Relaxed point defects in NaLaPo2 (Fd-3m)

Each is one defect in a periodic cell, named by the atoms that it adds and removes. Nearby atoms may have rearranged, and its site needn't be the most stable one. Unless it was free, the lattice is the bulk crystal's, which may come from another functional.

One interstitial H atom (HLa16Na16Po32, charge +1), loosely relaxed in r2SCAN+rVV10:
65
Lattice="0 13.2552 0 -13.2552 0 0 0 0 13.2552" pbc="T T T"
Po -9.935 6.611 0.042
Na -6.608 6.646 0.02
Po -6.636 9.951 0.014
Po -9.946 13.242 0.006
La -6.636 13.251 0.03
Po -6.699 3.315 0.125
Na -0.134 3.293 3.167
Po -6.607 0.012 3.345
Po -9.983 3.265 3.283
Po -3.292 3.301 3.286
Po -13.208 6.602 3.302
Po -6.623 6.587 3.34
Na -3.286 6.636 3.324
La -9.913 6.722 3.335
La -13.253 9.929 3.288
Na -6.602 9.925 3.335
Po -3.294 9.935 3.322
Po -9.933 9.951 3.305
Po -13.23 13.249 3.288
Na -9.915 13.165 3.315
La -3.288 13.223 3.297
La -6.487 3.3 3.412
H -11.287 3.299 4.629
Po -13.109 3.319 6.528
Po -9.886 0.03 6.637
Po -3.243 0.007 6.6
Na -3.24 3.334 6.605
Po -9.897 6.594 6.626
Po -3.284 6.647 6.635
Na -13.226 6.653 6.612
Po -13.231 9.947 6.597
Na -9.915 9.944 6.642
Po -6.588 9.946 6.647
La -3.284 9.952 6.636
La -13.197 13.238 6.597
Po -6.553 3.327 6.684
La -6.584 6.66 6.652
Na -6.554 13.243 6.657
La -9.805 3.311 6.773
Po -13.233 0.025 9.9
Na -3.296 0.014 9.922
Po -3.297 3.332 9.915
La -0.004 3.323 9.895
Po -13.233 6.622 9.925
La -3.29 6.65 9.944
Po -9.912 9.942 9.949
Na -13.233 9.953 9.922
Po -3.294 9.951 9.933
Po -6.623 0.016 9.975
Po -9.936 3.307 9.978
Na -6.609 3.336 10.027
Na -9.915 6.649 9.965
Po -6.601 6.645 9.958
La -6.596 9.958 9.959
La -9.931 13.222 9.956
Na -10.027 3.295 13.149
La -3.355 3.32 13.215
Po -0.053 3.307 13.187
La -13.252 6.626 13.239
Po -13.236 9.923 13.246
La -9.935 9.932 13.24
Na -3.313 9.957 13.248
Na -0.02 13.232 13.222
Po -3.335 0.026 13.252
Po -3.298 6.614 13.253

One interstitial H atom (HLa16Na16Po32, atomic moments summing to 0.5 μB), loosely relaxed in r2SCAN+rVV10:
65
Lattice="0 13.2552 0 -13.2552 0 0 0 0 13.2552" pbc="T T T"
La -6.622 0.006 0.013
Po -3.316 0.014 0.003
Po -6.613 3.306 0.037
Po -9.926 6.637 -0.001
Na -6.604 6.623 0.019
Po -13.225 9.924 0.001
Po -6.624 9.952 0.004
Po -9.857 3.336 3.197
Po -6.6 0.003 3.326
Na -13.251 3.298 3.303
Po -3.29 3.301 3.29
Po -13.206 6.619 3.308
Po -6.596 6.621 3.335
Na -3.284 6.618 3.322
La -9.891 6.663 3.306
La -13.243 9.935 3.302
Na -6.6 9.938 3.328
Po -3.283 9.944 3.322
Po -9.928 9.951 3.29
Po -13.233 13.247 3.308
Na -9.915 13.238 3.303
La -3.288 13.247 3.307
La -6.583 3.315 3.365
H -11.386 3.162 4.927
Po -9.923 0.008 6.62
Na -6.597 0.011 6.648
La -9.941 3.318 6.586
Na -3.327 3.328 6.614
Na -13.23 6.639 6.623
Po -9.912 6.625 6.603
La -6.608 6.635 6.641
Po -3.299 6.648 6.638
Po -13.243 9.947 6.609
Na -9.914 9.945 6.62
Po -6.591 9.942 6.645
La -3.291 9.946 6.625
Po -3.278 13.248 6.611
La -13.227 13.251 6.62
Po -6.605 3.33 6.651
Po -0.047 3.31 6.665
Po -13.224 0.009 9.922
Na -3.291 0.018 9.931
La -13.222 3.319 9.927
Po -9.92 3.308 9.92
Po -3.282 3.331 9.946
Po -13.233 6.629 9.941
Na -9.914 6.63 9.927
La -3.285 6.628 9.945
Na -13.229 9.948 9.93
Po -3.296 9.942 9.928
Po -9.908 9.951 9.942
La -9.918 13.252 9.93
Po -6.612 0.004 9.959
Na -6.602 3.329 9.972
Po -6.597 6.645 9.95
La -6.602 9.954 9.955
Na -9.953 3.305 13.161
La -3.314 3.317 13.237
Po -0.009 3.314 13.243
La -13.235 6.62 13.249
La -9.927 9.944 13.234
Na -3.292 9.951 13.248
Po -9.929 13.243 13.24
Na -0.001 13.243 13.233
Po -3.284 6.62 13.252
